Relaxed structures from a DFT study of Si on Ga's site at the inversion domain boundary of the type IDB* on (10-10) in GaN (P63mc)

They can include metastable forms and reference structures, such as a clean host or a free molecule. Learned potentials proposed many of the starting structures, and made any amorphous part.

A guest at one site (Ga143N144Si, charge +1), relaxed in r2SCAN:
288
Lattice="9.551 0 0 0 10.3685 0 0 0 33.1744" pbc="T T T"
N 3.185 3.188 0.888
N 6.367 3.188 0.903
N 9.55 3.188 0.888
Ga 0 5.142 0.876
Ga 3.184 5.142 0.876
Ga 6.367 5.143 0.882
N 0 8.372 0.883
N 3.184 8.372 0.883
N 6.367 8.372 0.887
Ga 3.185 10.325 0.871
Ga 6.367 10.326 0.874
Ga 9.55 10.325 0.871
N 1.592 0.594 1.799
N 4.775 0.596 1.802
N 7.96 0.596 1.802
Ga 1.592 2.546 1.786
Ga 4.771 2.548 1.803
Ga 7.964 2.548 1.803
N 1.592 5.779 1.806
N 4.773 5.777 1.811
N 7.962 5.777 1.811
Ga 1.592 7.731 1.788
Ga 4.774 7.731 1.792
Ga 7.961 7.731 1.792
N 1.592 3.19 3.64
Ga 1.592 5.146 3.635
Ga 4.774 5.144 3.642
Ga 7.961 5.144 3.642
N 1.592 8.363 3.641
N 4.771 8.367 3.644
N 7.964 8.367 3.644
Ga 1.592 10.315 3.622
Ga 4.778 10.321 3.627
Ga 7.957 10.321 3.627
N 4.762 3.186 3.671
N 7.973 3.186 3.671
N 0.002 0.595 4.548
N 3.182 0.595 4.548
Ga 0.021 2.534 4.544
Ga 3.163 2.534 4.544
Ga 6.367 2.536 4.547
Ga 0.002 7.725 4.55
Ga 3.182 7.725 4.55
Ga 6.367 7.727 4.543
N 6.368 0.589 4.555
N 0.004 5.764 4.579
N 3.18 5.764 4.579
N 6.367 5.778 4.56
N 6.367 3.2 6.391
Ga 0.022 5.14 6.421
Ga 3.161 5.14 6.421
Ga 6.367 5.15 6.399
N 0.009 8.405 6.396
N 3.175 8.405 6.396
N 6.368 8.376 6.391
Ga 3.198 10.34 6.378
Ga 6.367 10.321 6.394
Ga 9.537 10.34 6.378
N 0.137 3.141 6.476
N 3.046 3.141 6.476
N 1.592 0.737 7.232
N 4.775 0.595 7.275
N 7.96 0.595 7.275
Si 1.592 2.523 7.283
Ga 4.77 2.567 7.282
Ga 7.965 2.567 7.282
N 1.592 5.789 7.298
N 4.764 5.756 7.282
N 7.971 5.756 7.282
Ga 1.592 7.759 7.279
Ga 4.77 7.754 7.274
Ga 7.964 7.754 7.274
N 1.592 2.686 9.052
Ga 1.592 0.663 9.218
Ga 4.781 0.659 9.226
Ga 7.953 0.659 9.226
N 4.777 2.643 9.211
N 7.958 2.643 9.211
Ga 4.776 5.848 9.233
Ga 7.959 5.848 9.233
Ga 1.592 5.866 9.242
N 1.592 7.844 9.217
N 4.774 7.827 9.214
N 7.961 7.827 9.214
N 0.009 0.045 10.09
N 3.175 0.045 10.09
N 6.367 0.029 10.107
Ga 3.189 3.286 10.072
Ga 6.367 3.276 10.102
Ga 9.546 3.286 10.072
N 0.005 5.219 10.109
N 3.179 5.219 10.109
N 6.367 5.217 10.111
Ga 3.185 8.458 10.103
Ga 6.367 8.45 10.102
Ga 9.549 8.458 10.103
N 0.015 2.637 11.903
N 3.169 2.637 11.903
N 6.368 2.634 11.934
N 0 7.823 11.939
N 3.184 7.823 11.939
N 6.367 7.819 11.942
Ga 0.004 0.686 11.953
Ga 3.18 0.686 11.953
Ga 6.367 0.684 11.957
Ga 0 5.872 11.962
Ga 3.184 5.872 11.962
Ga 6.367 5.87 11.961
N 1.592 0.042 12.854
N 4.772 0.043 12.852
N 7.963 0.043 12.852
Ga 1.592 3.276 12.858
Ga 4.77 3.271 12.852
Ga 7.965 3.271 12.852
N 1.592 5.228 12.861
N 4.774 5.224 12.858
N 7.961 5.224 12.858
Ga 1.592 8.455 12.868
Ga 4.776 8.455 12.867
Ga 7.959 8.455 12.867
Ga 1.592 0.679 14.707
Ga 4.774 0.679 14.705
Ga 7.961 0.679 14.705
N 1.592 2.632 14.686
N 4.771 2.632 14.684
N 7.964 2.632 14.684
Ga 1.592 5.864 14.711
Ga 4.775 5.862 14.709
Ga 7.96 5.862 14.709
N 1.592 7.817 14.698
N 4.775 7.816 14.697
N 7.96 7.816 14.697
N 0 0.039 15.615
N 3.184 0.039 15.615
N 6.367 0.04 15.611
Ga 0.001 3.27 15.62
Ga 3.183 3.27 15.62
Ga 6.367 3.269 15.613
N 0 5.223 15.617
N 3.184 5.223 15.617
N 6.367 5.222 15.615
Ga 0 8.454 15.625
Ga 3.184 8.454 15.625
Ga 6.367 8.454 15.624
N 6.367 2.63 17.447
Ga 0 0.676 17.463
Ga 3.184 0.676 17.463
Ga 6.367 0.676 17.46
N 0 2.629 17.451
N 3.183 2.629 17.451
Ga 0 5.86 17.465
Ga 3.184 5.86 17.465
Ga 6.367 5.859 17.463
N 0 7.814 17.456
N 3.184 7.814 17.456
N 6.367 7.813 17.455
N 1.592 0.037 18.375
N 4.776 0.037 18.374
N 7.959 0.037 18.374
Ga 1.592 3.268 18.378
Ga 4.776 3.268 18.376
Ga 7.959 3.268 18.376
N 1.592 5.221 18.376
N 4.776 5.221 18.376
N 7.959 5.221 18.376
Ga 1.592 8.452 18.381
Ga 4.776 8.452 18.38
Ga 7.959 8.452 18.38
Ga 1.592 0.673 20.221
Ga 4.776 0.673 20.221
Ga 7.959 0.673 20.221
N 1.592 2.628 20.213
N 4.776 2.628 20.212
N 7.959 2.628 20.212
Ga 1.592 5.857 20.223
Ga 4.776 5.857 20.222
Ga 7.959 5.857 20.222
N 1.592 7.812 20.215
N 4.776 7.812 20.215
N 7.959 7.812 20.215
N 0 0.037 21.135
N 3.184 0.037 21.135
N 6.367 0.037 21.135
Ga 0 3.271 21.129
Ga 3.184 3.271 21.129
Ga 6.367 3.271 21.129
N 0 5.221 21.136
N 3.184 5.221 21.136
N 6.367 5.221 21.136
Ga 0 8.455 21.131
Ga 3.184 8.455 21.131
Ga 6.367 8.455 21.13
Ga 0 0.674 22.986
Ga 3.184 0.674 22.986
Ga 6.367 0.674 22.986
N 0 2.619 22.969
N 3.184 2.619 22.969
N 6.367 2.619 22.969
Ga 0 5.858 22.987
Ga 3.184 5.858 22.987
Ga 6.367 5.858 22.987
N 0 7.803 22.97
N 3.184 7.803 22.97
N 6.367 7.803 22.97
N 1.592 0.046 23.867
N 4.776 0.046 23.867
N 7.959 0.046 23.867
Ga 1.592 3.249 23.859
Ga 4.776 3.249 23.859
Ga 7.959 3.249 23.859
N 1.592 5.23 23.868
N 4.776 5.23 23.868
N 7.959 5.23 23.868
Ga 1.592 8.433 23.859
Ga 4.776 8.433 23.859
Ga 7.959 8.433 23.859
N 1.592 3.183 25.808
N 4.776 3.183 25.807
N 7.959 3.183 25.807
Ga 1.592 5.164 25.815
Ga 4.776 5.164 25.814
Ga 7.959 5.164 25.814
N 1.592 8.367 25.807
N 4.776 8.367 25.807
N 7.959 8.367 25.807
Ga 1.592 10.349 25.814
Ga 4.776 10.349 25.814
Ga 7.959 10.349 25.814
N 0 0.61 26.705
N 3.184 0.61 26.705
N 6.367 0.61 26.704
Ga 0 2.555 26.688
Ga 3.184 2.555 26.688
Ga 6.367 2.555 26.687
N 0 5.794 26.706
N 3.184 5.794 26.706
N 6.367 5.794 26.706
Ga 0 7.739 26.686
Ga 3.184 7.739 26.686
Ga 6.367 7.739 26.686
N -0.001 3.192 28.541
N 3.184 3.192 28.541
N 6.367 3.192 28.541
Ga 0 5.142 28.543
Ga 3.184 5.142 28.543
Ga 6.367 5.142 28.543
N 0 8.376 28.539
N 3.184 8.376 28.539
N 6.367 8.376 28.539
Ga 0 10.326 28.542
Ga 3.184 10.326 28.542
Ga 6.367 10.326 28.542
N 1.592 0.601 29.459
N 4.776 0.601 29.46
N 7.959 0.601 29.46
Ga 1.592 2.555 29.452
Ga 4.776 2.555 29.454
Ga 7.958 2.555 29.454
N 1.592 5.784 29.461
N 4.776 5.784 29.462
N 7.959 5.784 29.462
Ga 1.592 7.739 29.45
Ga 4.776 7.739 29.451
Ga 7.959 7.739 29.451
N 1.592 3.191 31.302
N 4.778 3.191 31.304
N 7.957 3.191 31.304
Ga 1.592 5.144 31.294
Ga 4.776 5.144 31.295
Ga 7.958 5.144 31.295
N 1.592 8.375 31.299
N 4.776 8.375 31.3
N 7.958 8.375 31.3
Ga 1.592 10.328 31.291
Ga 4.776 10.328 31.292
Ga 7.959 10.328 31.292
N 0 0.598 32.218
N 3.184 0.598 32.218
N 6.367 0.599 32.22
Ga 3.185 2.551 32.211
Ga 6.367 2.552 32.219
Ga 9.55 2.551 32.211
N 0 5.782 32.221
N 3.184 5.782 32.221
N 6.367 5.781 32.225
Ga 0 7.736 32.208
Ga 3.184 7.736 32.208
Ga 6.367 7.735 32.211

A guest at one site (Ga143N144Si, charge +1), relaxed in r2SCAN:
288
Lattice="9.551 0 0 0 10.3685 0 0 0 33.1744" pbc="T T T"
N 0 3.198 0.883
N 3.181 3.196 0.888
N 6.37 3.196 0.888
Ga 0 5.151 0.872
Ga 3.183 5.151 0.874
Ga 6.368 5.151 0.874
N 0 8.381 0.885
N 3.182 8.384 0.887
N 6.37 8.384 0.887
Ga 0 10.332 0.88
Ga 3.179 10.336 0.885
Ga 6.372 10.336 0.885
N 1.579 0.606 1.832
N 4.776 0.606 1.806
N 7.972 0.606 1.832
Ga 1.588 2.561 1.794
Ga 4.776 2.559 1.791
Ga 7.963 2.561 1.794
N 1.591 5.787 1.804
N 4.776 5.79 1.799
N 7.961 5.787 1.804
Ga 1.592 7.74 1.79
Ga 4.776 7.742 1.79
Ga 7.96 7.74 1.79
N 1.58 3.19 3.648
N 4.776 3.2 3.639
N 7.971 3.19 3.648
Ga 1.588 5.156 3.635
Ga 4.776 5.154 3.629
Ga 7.963 5.156 3.635
N 1.593 8.385 3.643
N 4.776 8.383 3.641
N 7.958 8.385 3.643
Ga 4.776 10.336 3.632
Ga 1.602 10.329 3.653
Ga 7.95 10.329 3.653
Ga 3.185 2.562 4.542
Ga 6.366 2.562 4.541
Ga 3.187 7.733 4.544
Ga 6.364 7.733 4.544
Ga 0 7.76 4.536
N 3.184 0.612 4.558
N 6.367 0.612 4.558
Ga 0 2.56 4.565
N 0 5.816 4.562
N 3.182 5.786 4.553
N 6.369 5.786 4.553
N 0 0.555 4.709
N 0 3.231 6.389
N 3.173 3.2 6.392
N 6.378 3.2 6.392
Ga 0 5.173 6.396
Ga 3.179 5.158 6.397
Ga 6.372 5.158 6.397
N 3.184 8.4 6.387
N 6.367 8.4 6.387
N 0 8.554 6.392
Si 0 10.338 6.395
Ga 3.179 10.335 6.383
Ga 6.372 10.335 6.383
N 1.461 0.549 7.204
N 8.09 0.549 7.204
N 4.775 0.6 7.271
Ga 1.577 2.587 7.265
Ga 4.776 2.587 7.276
Ga 7.974 2.588 7.265
N 1.584 5.816 7.266
N 4.776 5.776 7.273
N 7.967 5.816 7.266
Ga 1.597 7.792 7.282
Ga 4.776 7.759 7.278
Ga 7.955 7.792 7.282
Ga 1.572 0.643 9.219
Ga 7.979 0.643 9.219
Ga 4.775 0.66 9.224
N 1.593 2.61 9.192
N 4.776 2.638 9.212
N 7.958 2.61 9.192
Ga 4.775 5.835 9.226
Ga 1.589 5.85 9.223
Ga 7.962 5.85 9.223
N 1.587 7.831 9.215
N 4.775 7.817 9.215
N 7.964 7.831 9.215
N 0 0.017 10.109
N 3.174 0.023 10.079
N 6.377 0.023 10.079
Ga 0 3.255 10.091
Ga 3.181 3.26 10.096
Ga 6.37 3.26 10.096
N 0 5.199 10.096
N 3.177 5.204 10.098
N 6.374 5.204 10.098
Ga 0 8.443 10.117
Ga 3.186 8.445 10.103
Ga 6.365 8.445 10.103
Ga 3.179 0.673 11.946
Ga 6.372 0.673 11.946
N 0 2.623 11.929
N 3.181 2.621 11.931
N 6.37 2.621 11.931
N 0 7.801 11.944
N 3.183 7.806 11.938
N 6.368 7.806 11.938
Ga 0 0.674 11.962
Ga 0 5.85 11.955
Ga 3.182 5.855 11.953
Ga 6.369 5.855 11.953
N 4.776 0.029 12.842
N 1.593 0.027 12.854
N 7.958 0.027 12.854
Ga 1.592 3.258 12.863
Ga 4.776 3.257 12.859
Ga 7.959 3.258 12.863
N 1.592 5.211 12.857
N 4.776 5.212 12.853
N 7.959 5.211 12.857
Ga 1.593 8.44 12.868
Ga 4.776 8.441 12.864
Ga 7.958 8.44 12.868
Ga 1.593 0.667 14.706
Ga 4.776 0.667 14.698
Ga 7.958 0.667 14.706
N 1.591 2.62 14.693
N 4.776 2.62 14.69
N 7.96 2.62 14.693
Ga 1.592 5.851 14.707
Ga 4.776 5.851 14.704
Ga 7.959 5.851 14.707
N 1.592 7.804 14.698
N 4.776 7.805 14.695
N 7.959 7.804 14.698
N 0 0.028 15.614
N 3.186 0.028 15.612
N 6.366 0.028 15.612
Ga 0 3.258 15.622
Ga 3.184 3.258 15.62
Ga 6.367 3.258 15.62
N 0 5.212 15.616
N 3.184 5.212 15.615
N 6.367 5.212 15.615
Ga 0 8.443 15.624
Ga 3.185 8.442 15.624
Ga 6.367 8.442 15.624
Ga 0 0.667 17.462
Ga 3.185 0.667 17.46
Ga 6.367 0.667 17.46
N 0 2.62 17.454
N 3.184 2.62 17.453
N 6.367 2.62 17.453
Ga 0 5.851 17.463
Ga 3.184 5.851 17.462
Ga 6.367 5.851 17.462
N 0 7.805 17.456
N 3.184 7.805 17.456
N 6.367 7.805 17.456
N 1.593 0.029 18.374
N 4.776 0.029 18.375
N 7.959 0.029 18.374
Ga 1.592 3.26 18.378
Ga 4.776 3.26 18.378
Ga 7.959 3.26 18.378
N 1.592 5.213 18.376
N 4.776 5.213 18.376
N 7.959 5.213 18.376
Ga 1.592 8.444 18.379
Ga 4.776 8.444 18.38
Ga 7.959 8.444 18.379
Ga 1.592 0.668 20.22
Ga 4.776 0.668 20.22
Ga 7.959 0.668 20.22
N 1.592 2.622 20.214
N 4.776 2.622 20.214
N 7.959 2.622 20.214
Ga 1.592 5.852 20.221
Ga 4.776 5.852 20.221
Ga 7.959 5.852 20.221
N 1.592 7.807 20.216
N 4.776 7.807 20.216
N 7.959 7.807 20.216
N 0 0.032 21.136
N 3.184 0.032 21.136
N 6.367 0.032 21.136
Ga 0 3.266 21.129
Ga 3.184 3.266 21.129
Ga 6.367 3.266 21.129
N 0 5.217 21.136
N 3.184 5.217 21.136
N 6.367 5.217 21.136
Ga 0 8.451 21.13
Ga 3.184 8.451 21.13
Ga 6.367 8.451 21.13
Ga 0 0.672 22.985
Ga 3.184 0.672 22.985
Ga 6.367 0.672 22.985
N 0 2.617 22.971
N 3.184 2.617 22.971
N 6.367 2.617 22.971
Ga 0 5.857 22.985
Ga 3.184 5.857 22.985
Ga 6.367 5.857 22.985
N 0 7.802 22.972
N 3.184 7.802 22.972
N 6.367 7.802 22.972
N 1.592 0.046 23.869
N 4.776 0.046 23.869
N 7.959 0.046 23.869
Ga 1.592 3.248 23.859
Ga 4.776 3.248 23.859
Ga 7.959 3.248 23.859
N 1.592 5.229 23.868
N 4.776 5.229 23.868
N 7.959 5.229 23.868
Ga 1.592 8.433 23.859
Ga 4.776 8.433 23.859
Ga 7.959 8.433 23.859
N 1.592 3.185 25.808
N 4.776 3.185 25.808
N 7.959 3.185 25.808
Ga 1.592 5.166 25.813
Ga 4.776 5.166 25.813
Ga 7.959 5.166 25.813
N 1.592 8.369 25.809
N 4.776 8.369 25.809
N 7.959 8.369 25.809
Ga 1.592 10.351 25.815
Ga 4.776 10.351 25.815
Ga 7.959 10.351 25.815
N 0 0.612 26.706
N 3.184 0.612 26.708
N 6.367 0.612 26.708
Ga 0 2.557 26.687
Ga 3.184 2.557 26.687
Ga 6.367 2.557 26.687
N 0 5.797 26.704
N 3.184 5.797 26.705
N 6.367 5.797 26.705
Ga 0 7.742 26.687
Ga 3.184 7.742 26.687
Ga 6.367 7.742 26.687
N 0 3.196 28.54
N 3.184 3.196 28.541
N 6.367 3.196 28.541
Ga 0 5.146 28.541
Ga 3.184 5.146 28.542
Ga 6.367 5.146 28.542
N 0 8.381 28.54
N 3.184 8.381 28.541
N 6.367 8.381 28.541
Ga 0 10.331 28.544
Ga 3.184 10.331 28.545
Ga 6.367 10.331 28.545
N 1.592 0.606 29.464
N 4.776 0.605 29.468
N 7.96 0.606 29.464
Ga 1.592 2.56 29.451
Ga 4.776 2.56 29.453
Ga 7.959 2.56 29.451
N 1.592 5.79 29.46
N 4.776 5.79 29.461
N 7.959 5.79 29.46
Ga 1.592 7.745 29.451
Ga 4.776 7.745 29.453
Ga 7.959 7.745 29.451
N 1.592 3.198 31.3
N 4.776 3.197 31.303
N 7.959 3.198 31.3
Ga 1.592 5.151 31.291
Ga 4.776 5.151 31.293
Ga 7.959 5.151 31.291
N 1.592 8.382 31.3
N 4.776 8.383 31.303
N 7.959 8.382 31.3
Ga 1.591 10.335 31.296
Ga 4.776 10.336 31.302
Ga 7.96 10.335 31.296
N 0 0.605 32.228
N 3.18 0.606 32.23
N 6.371 0.606 32.23
Ga 0 2.559 32.209
Ga 3.182 2.56 32.211
Ga 6.369 2.56 32.211
N 0 5.79 32.218
N 3.183 5.79 32.22
N 6.368 5.79 32.22
Ga 0 7.743 32.208
Ga 3.183 7.744 32.21
Ga 6.368 7.744 32.21

A guest at one site (Ga143N144Si, charge +1), relaxed in r2SCAN:
288
Lattice="9.551 0 0 0 10.3685 0 0 0 33.1744" pbc="T T T"
N 0 3.194 0.882
N 3.17 3.189 0.912
N 6.38 3.189 0.912
Ga 0 5.148 0.871
Ga 3.183 5.146 0.878
Ga 6.368 5.146 0.878
N 0 8.368 0.881
N 3.18 8.371 0.884
N 6.37 8.371 0.884
Ga 0 10.318 0.866
Ga 3.184 10.323 0.871
Ga 6.366 10.323 0.871
N 1.588 0.598 1.798
N 4.775 0.592 1.799
N 7.963 0.598 1.798
Ga 1.571 2.54 1.79
Ga 4.775 2.542 1.796
Ga 7.979 2.54 1.79
N 1.589 5.772 1.813
N 4.775 5.78 1.799
N 7.961 5.772 1.813
Ga 1.59 7.736 1.796
Ga 4.775 7.733 1.79
Ga 7.961 7.736 1.796
N 4.775 3.188 3.64
Ga 1.575 5.149 3.643
Ga 4.775 5.149 3.63
Ga 7.975 5.149 3.643
N 1.583 8.402 3.639
N 4.775 8.368 3.636
N 7.967 8.402 3.639
Ga 4.775 10.321 3.63
Ga 1.599 10.351 3.628
Ga 7.951 10.351 3.628
N 1.461 3.139 3.711
N 8.09 3.139 3.711
N 0 0.763 4.546
Si 0 2.548 4.542
N 3.173 5.77 4.545
N 6.377 5.77 4.545
Ga 0 7.746 4.543
Ga 3.178 7.732 4.542
Ga 6.372 7.732 4.542
N 3.184 0.599 4.551
N 6.367 0.599 4.551
Ga 3.181 2.539 4.559
Ga 6.369 2.539 4.559
N 0 5.801 4.552
N 0 3.148 6.22
N 3.184 3.206 6.376
N 6.366 3.206 6.376
Ga 0 5.148 6.381
Ga 3.185 5.151 6.403
Ga 6.366 5.151 6.403
N 0 8.411 6.371
N 3.181 8.378 6.38
N 6.369 8.378 6.38
Ga 3.187 10.32 6.401
Ga 6.363 10.32 6.401
Ga 0 10.35 6.408
Ga 1.599 2.563 7.248
Ga 7.951 2.563 7.248
N 1.594 0.594 7.267
N 4.775 0.59 7.273
N 7.956 0.594 7.267
Ga 4.775 2.571 7.275
N 1.579 5.76 7.272
N 4.775 5.775 7.276
N 7.971 5.76 7.272
Ga 1.587 7.757 7.271
Ga 4.775 7.756 7.276
Ga 7.964 7.757 7.271
Ga 1.59 0.665 9.227
Ga 4.775 0.659 9.23
Ga 7.96 0.665 9.227
N 4.775 2.642 9.207
N 1.581 2.652 9.181
N 7.969 2.652 9.181
Ga 1.589 5.845 9.231
Ga 4.775 5.847 9.232
Ga 7.961 5.845 9.231
N 1.59 7.824 9.205
N 4.775 7.828 9.212
N 7.96 7.824 9.205
N 0 0.032 10.102
N 3.18 0.033 10.102
N 6.371 0.033 10.102
Ga 0 3.275 10.098
Ga 3.18 3.272 10.091
Ga 6.37 3.272 10.091
N 0 5.216 10.11
N 3.181 5.215 10.104
N 6.369 5.215 10.104
Ga 0 8.453 10.1
Ga 3.182 8.454 10.1
Ga 6.369 8.454 10.1
N -0.001 2.631 11.932
N 3.179 2.632 11.929
N 6.371 2.632 11.929
N 0 7.817 11.938
N 3.182 7.816 11.938
N 6.368 7.816 11.938
Ga -0.001 0.68 11.957
Ga 3.182 0.681 11.956
Ga 6.368 0.681 11.956
Ga -0.001 5.867 11.961
Ga 3.182 5.866 11.957
Ga 6.368 5.866 11.957
N 1.591 0.038 12.859
N 4.775 0.038 12.857
N 7.959 0.038 12.859
Ga 1.591 3.268 12.863
Ga 4.775 3.267 12.857
Ga 7.959 3.268 12.863
N 1.591 5.222 12.861
N 4.775 5.221 12.858
N 7.959 5.222 12.861
Ga 1.591 8.452 12.866
Ga 4.775 8.451 12.864
Ga 7.959 8.452 12.866
Ga 1.591 0.676 14.707
Ga 4.775 0.676 14.706
Ga 7.959 0.676 14.707
N 1.591 2.629 14.695
N 4.775 2.629 14.691
N 7.959 2.629 14.695
Ga 1.592 5.86 14.708
Ga 4.775 5.86 14.706
Ga 7.958 5.86 14.708
N 1.591 7.813 14.698
N 4.775 7.813 14.697
N 7.959 7.813 14.698
N -0.001 0.036 15.618
N 3.184 0.036 15.618
N 6.366 0.036 15.618
Ga -0.001 3.267 15.622
Ga 3.184 3.267 15.621
Ga 6.366 3.267 15.621
N -0.001 5.22 15.619
N 3.184 5.22 15.618
N 6.366 5.22 15.618
Ga -0.001 8.451 15.624
Ga 3.183 8.451 15.623
Ga 6.367 8.451 15.623
Ga -0.001 0.674 17.463
Ga 3.183 0.674 17.462
Ga 6.367 0.674 17.462
N -0.001 2.628 17.456
N 3.183 2.628 17.455
N 6.367 2.628 17.455
Ga -0.001 5.858 17.464
Ga 3.183 5.858 17.463
Ga 6.367 5.858 17.463
N -0.001 7.812 17.458
N 3.183 7.812 17.457
N 6.367 7.812 17.457
N 1.592 0.036 18.378
N 4.775 0.036 18.378
N 7.958 0.036 18.378
Ga 1.592 3.267 18.378
Ga 4.775 3.267 18.378
Ga 7.958 3.267 18.378
N 1.591 5.22 18.378
N 4.775 5.22 18.378
N 7.958 5.22 18.378
Ga 1.591 8.451 18.379
Ga 4.775 8.451 18.379
Ga 7.959 8.451 18.379
Ga 1.591 0.673 20.221
Ga 4.775 0.673 20.221
Ga 7.959 0.673 20.221
N 1.591 2.628 20.217
N 4.775 2.628 20.217
N 7.959 2.628 20.217
Ga 1.591 5.857 20.221
Ga 4.775 5.857 20.221
Ga 7.959 5.857 20.221
N 1.591 7.812 20.217
N 4.775 7.812 20.217
N 7.959 7.812 20.217
N -0.001 0.037 21.138
N 3.183 0.037 21.138
N 6.367 0.037 21.138
Ga -0.001 3.271 21.13
Ga 3.183 3.271 21.13
Ga 6.367 3.271 21.13
N -0.001 5.221 21.139
N 3.183 5.221 21.139
N 6.367 5.221 21.139
Ga -0.001 8.455 21.13
Ga 3.183 8.455 21.13
Ga 6.367 8.455 21.13
Ga -0.001 0.675 22.985
Ga 3.183 0.675 22.985
Ga 6.367 0.675 22.985
N -0.001 2.62 22.973
N 3.183 2.62 22.973
N 6.367 2.62 22.973
Ga -0.001 5.859 22.986
Ga 3.183 5.859 22.986
Ga 6.367 5.859 22.986
N -0.001 7.804 22.973
N 3.183 7.804 22.973
N 6.367 7.804 22.973
N 1.591 0.048 23.87
N 4.775 0.048 23.87
N 7.959 0.048 23.87
Ga 1.592 3.251 23.859
Ga 4.775 3.251 23.859
Ga 7.958 3.251 23.859
N 1.591 5.232 23.871
N 4.775 5.232 23.871
N 7.959 5.232 23.871
Ga 1.591 8.435 23.858
Ga 4.775 8.435 23.858
Ga 7.959 8.435 23.858
N 1.592 3.185 25.812
N 4.775 3.186 25.811
N 7.958 3.185 25.812
Ga 1.592 5.167 25.814
Ga 4.775 5.167 25.814
Ga 7.958 5.167 25.814
N 1.592 8.37 25.809
N 4.775 8.37 25.809
N 7.958 8.37 25.809
Ga 1.592 10.351 25.813
Ga 4.775 10.351 25.813
Ga 7.958 10.351 25.813
N -0.001 0.612 26.706
N 3.183 0.612 26.707
N 6.367 0.612 26.707
Ga -0.001 2.557 26.687
Ga 3.184 2.557 26.688
Ga 6.366 2.557 26.688
N -0.001 5.796 26.707
N 3.183 5.796 26.708
N 6.366 5.796 26.708
Ga -0.001 7.741 26.685
Ga 3.183 7.741 26.685
Ga 6.366 7.741 26.685
N -0.001 3.193 28.544
N 3.185 3.193 28.546
N 6.365 3.193 28.546
Ga -0.001 5.143 28.541
Ga 3.184 5.143 28.543
Ga 6.366 5.143 28.543
N -0.001 8.378 28.54
N 3.184 8.378 28.541
N 6.366 8.378 28.541
Ga -0.001 10.327 28.54
Ga 3.184 10.328 28.541
Ga 6.366 10.328 28.541
Ga 1.592 7.74 29.448
Ga 7.958 7.74 29.448
N 1.592 0.602 29.461
N 4.775 0.602 29.464
N 7.959 0.602 29.461
Ga 1.592 2.556 29.451
Ga 4.775 2.556 29.459
Ga 7.958 2.556 29.451
N 1.591 5.786 29.462
N 4.775 5.785 29.466
N 7.959 5.786 29.462
Ga 4.775 7.74 29.451
N 1.593 3.191 31.304
N 4.775 3.191 31.319
N 7.957 3.191 31.304
Ga 1.592 5.145 31.291
Ga 4.775 5.145 31.296
Ga 7.958 5.145 31.291
N 1.592 8.375 31.299
N 4.775 8.376 31.303
N 7.958 8.375 31.299
Ga 1.592 10.328 31.289
Ga 4.775 10.329 31.293
Ga 7.958 10.328 31.289
N 0 0.598 32.218
N 3.182 0.599 32.222
N 6.368 0.599 32.222
Ga 0 2.551 32.203
Ga 3.179 2.552 32.22
Ga 6.371 2.552 32.22
N 0 5.783 32.219
N 3.181 5.781 32.224
N 6.369 5.781 32.224
Ga 0 7.736 32.204
Ga 3.182 7.735 32.208
Ga 6.368 7.735 32.208
